Relaxed structures: Rb2CdF2I2

Biaxial strain was applied to Rb2CdF2I2 in the (001) plane. Positive strain is tensile. Indices refer to the conventional cell of the ordered crystal (I4/mmm). The atoms and the rest of the lattice relaxed, so that the only stress is the imposed one.

Rb2CdF2I2 (I4/mmm), relaxed in SOGGA (VASP):
{"group": "I4/mmm", "cell": {"a": 4.779, "c": 17.02}, "sites": [["Cd", "2a", 0, 0, 0], ["F", "4c", 0, 0.5, 0], ["I", "4e", 0, 0, 0.1655], ["Rb", "4e", 0, 0, 0.3943]]}

Rb2CdF2I2 (I4/mmm), relaxed in PBEsol+D3(BJ) (GPAW):
{"group": "I4/mmm", "cell": {"a": 4.705, "c": 16.523}, "sites": [["Cd", "2a", 0, 0, 0], ["F", "4c", 0, 0.5, 0], ["I", "4e", 0, 0, 0.1702], ["Rb", "4e", 0, 0, 0.3925]]}

Rb2CdF2I2 (I4/mmm), relaxed in rev-vdW-DF2 (CP2K):
{"group": "I4/mmm", "cell": {"a": 4.841, "c": 17.298}, "sites": [["Cd", "2a", 0, 0, 0], ["F", "4c", 0, 0.5, 0], ["I", "4e", 0, 0, 0.1671], ["Rb", "4e", 0, 0, 0.3949]]}

Rb2CdF2I2 (I4/mmm), -0.5% biaxial strain in the (001) plane, relaxed in r2SCAN (our DFT code):
{"group": "I4/mmm", "cell": {"a": 4.791, "c": 17.427}, "sites": [["Cd", "2a", 0, 0, 0], ["F", "4c", 0, 0.5, 0], ["I", "4e", 0, 0, 0.1641], ["Rb", "4e", 0, 0, 0.396]]}

Rb2CdF2I2 (I4/mmm), -0.5% biaxial strain in the (001) plane, relaxed in PBEsol (our DFT code):
{"group": "I4/mmm", "cell": {"a": 4.76, "c": 17.156}, "sites": [["Cd", "2a", 0, 0, 0], ["F", "4c", 0, 0.5, 0], ["I", "4e", 0, 0, 0.1648], ["Rb", "4e", 0, 0, 0.3948]]}

Rb2CdF2I2 (I4/mmm), -0.5% biaxial strain in the (001) plane, relaxed in SOGGA (VASP):
{"group": "I4/mmm", "cell": {"a": 4.755, "c": 17.061}, "sites": [["Cd", "2a", 0, 0, 0], ["F", "4c", 0, 0.5, 0], ["I", "4e", 0, 0, 0.1655], ["Rb", "4e", 0, 0, 0.3943]]}

Rb2CdF2I2 (I4/mmm), -0.5% biaxial strain in the (001) plane, relaxed in PBEsol+D3(BJ) (GPAW):
{"group": "I4/mmm", "cell": {"a": 4.682, "c": 16.557}, "sites": [["Cd", "2a", 0, 0, 0], ["F", "4c", 0, 0.5, 0], ["I", "4e", 0, 0, 0.1704], ["Rb", "4e", 0, 0, 0.3924]]}

Rb2CdF2I2 (I4/mmm), -0.5% biaxial strain in the (001) plane, relaxed in rev-vdW-DF2 (CP2K):
{"group": "I4/mmm", "cell": {"a": 4.817, "c": 17.341}, "sites": [["Cd", "2a", 0, 0, 0], ["F", "4c", 0, 0.5, 0], ["I", "4e", 0, 0, 0.1671], ["Rb", "4e", 0, 0, 0.3949]]}

Rb2CdF2I2 (I4/mmm), -1% biaxial strain in the (001) plane, relaxed in r2SCAN (our DFT code):
{"group": "I4/mmm", "cell": {"a": 4.767, "c": 17.492}, "sites": [["Cd", "2a", 0, 0, 0], ["F", "4c", 0, 0.5, 0], ["I", "4e", 0, 0, 0.164], ["Rb", "4e", 0, 0, 0.3961]]}

Rb2CdF2I2 (I4/mmm), -1% biaxial strain in the (001) plane, relaxed in PBEsol (our DFT code):
{"group": "I4/mmm", "cell": {"a": 4.736, "c": 17.201}, "sites": [["Cd", "2a", 0, 0, 0], ["F", "4c", 0, 0.5, 0], ["I", "4e", 0, 0, 0.1649], ["Rb", "4e", 0, 0, 0.3948]]}

Rb2CdF2I2 (I4/mmm), -1% biaxial strain in the (001) plane, relaxed in SOGGA (VASP):
{"group": "I4/mmm", "cell": {"a": 4.731, "c": 17.085}, "sites": [["Cd", "2a", 0, 0, 0], ["F", "4c", 0, 0.5, 0], ["I", "4e", 0, 0, 0.1658], ["Rb", "4e", 0, 0, 0.3943]]}

Rb2CdF2I2 (I4/mmm), -1% biaxial strain in the (001) plane, relaxed in PBEsol+D3(BJ) (GPAW):
{"group": "I4/mmm", "cell": {"a": 4.658, "c": 16.594}, "sites": [["Cd", "2a", 0, 0, 0], ["F", "4c", 0, 0.5, 0], ["I", "4e", 0, 0, 0.1705], ["Rb", "4e", 0, 0, 0.3924]]}

Rb2CdF2I2 (I4/mmm), -1% biaxial strain in the (001) plane, relaxed in rev-vdW-DF2 (CP2K):
{"group": "I4/mmm", "cell": {"a": 4.793, "c": 17.374}, "sites": [["Cd", "2a", 0, 0, 0], ["F", "4c", 0, 0.5, 0], ["I", "4e", 0, 0, 0.1673], ["Rb", "4e", 0, 0, 0.3949]]}

Rb2CdF2I2 (I4/mmm), -1.5% biaxial strain in the (001) plane, relaxed in r2SCAN (our DFT code):
{"group": "I4/mmm", "cell": {"a": 4.743, "c": 17.544}, "sites": [["Cd", "2a", 0, 0, 0], ["F", "4c", 0, 0.5, 0], ["I", "4e", 0, 0, 0.1641], ["Rb", "4e", 0, 0, 0.3962]]}

Rb2CdF2I2 (I4/mmm), -1.5% biaxial strain in the (001) plane, relaxed in PBEsol (our DFT code):
{"group": "I4/mmm", "cell": {"a": 4.712, "c": 17.248}, "sites": [["Cd", "2a", 0, 0, 0], ["F", "4c", 0, 0.5, 0], ["I", "4e", 0, 0, 0.165], ["Rb", "4e", 0, 0, 0.3949]]}

Rb2CdF2I2 (I4/mmm), -1.5% biaxial strain in the (001) plane, relaxed in SOGGA (VASP):
{"group": "I4/mmm", "cell": {"a": 4.707, "c": 17.126}, "sites": [["Cd", "2a", 0, 0, 0], ["F", "4c", 0, 0.5, 0], ["I", "4e", 0, 0, 0.1659], ["Rb", "4e", 0, 0, 0.3943]]}

Rb2CdF2I2 (I4/mmm), -1.5% biaxial strain in the (001) plane, relaxed in PBEsol+D3(BJ) (GPAW):
{"group": "I4/mmm", "cell": {"a": 4.635, "c": 16.633}, "sites": [["Cd", "2a", 0, 0, 0], ["F", "4c", 0, 0.5, 0], ["I", "4e", 0, 0, 0.1707], ["Rb", "4e", 0, 0, 0.3924]]}

Rb2CdF2I2 (I4/mmm), -1.5% biaxial strain in the (001) plane, relaxed in rev-vdW-DF2 (CP2K):
{"group": "I4/mmm", "cell": {"a": 4.769, "c": 17.414}, "sites": [["Cd", "2a", 0, 0, 0], ["F", "4c", 0, 0.5, 0], ["I", "4e", 0, 0, 0.1674], ["Rb", "4e", 0, 0, 0.3949]]}

Rb2CdF2I2 (I4/mmm), -1.5% biaxial strain in the (001) plane, other dimensions held, relaxed in r2SCAN (our DFT code):
{"group": "I4/mmm", "cell": {"a": 4.743, "c": 17.397}, "sites": [["Cd", "2a", 0, 0, 0], ["F", "4c", 0, 0.5, 0], ["I", "4e", 0, 0, 0.1651], ["Rb", "4e", 0, 0, 0.3956]]}

Rb2CdF2I2 (I4/mmm), -1.5% biaxial strain in the (001) plane, other dimensions held, relaxed in PBEsol (our DFT code):
{"group": "I4/mmm", "cell": {"a": 4.712, "c": 17.119}, "sites": [["Cd", "2a", 0, 0, 0], ["F", "4c", 0, 0.5, 0], ["I", "4e", 0, 0, 0.166], ["Rb", "4e", 0, 0, 0.3943]]}

Rb2CdF2I2 (I4/mmm), -1.5% biaxial strain in the (001) plane, other dimensions held, relaxed in SOGGA (VASP):
{"group": "I4/mmm", "cell": {"a": 4.707, "c": 17.015}, "sites": [["Cd", "2a", 0, 0, 0], ["F", "4c", 0, 0.5, 0], ["I", "4e", 0, 0, 0.1667], ["Rb", "4e", 0, 0, 0.3938]]}

Rb2CdF2I2 (I4/mmm), -1.5% biaxial strain in the (001) plane, other dimensions held, relaxed in PBEsol+D3(BJ) (GPAW):
{"group": "I4/mmm", "cell": {"a": 4.635, "c": 16.523}, "sites": [["Cd", "2a", 0, 0, 0], ["F", "4c", 0, 0.5, 0], ["I", "4e", 0, 0, 0.1713], ["Rb", "4e", 0, 0, 0.3922]]}

Rb2CdF2I2 (I4/mmm), -1.5% biaxial strain in the (001) plane, other dimensions held, relaxed in rev-vdW-DF2 (CP2K):
{"group": "I4/mmm", "cell": {"a": 4.769, "c": 17.295}, "sites": [["Cd", "2a", 0, 0, 0], ["F", "4c", 0, 0.5, 0], ["I", "4e", 0, 0, 0.1682], ["Rb", "4e", 0, 0, 0.3945]]}
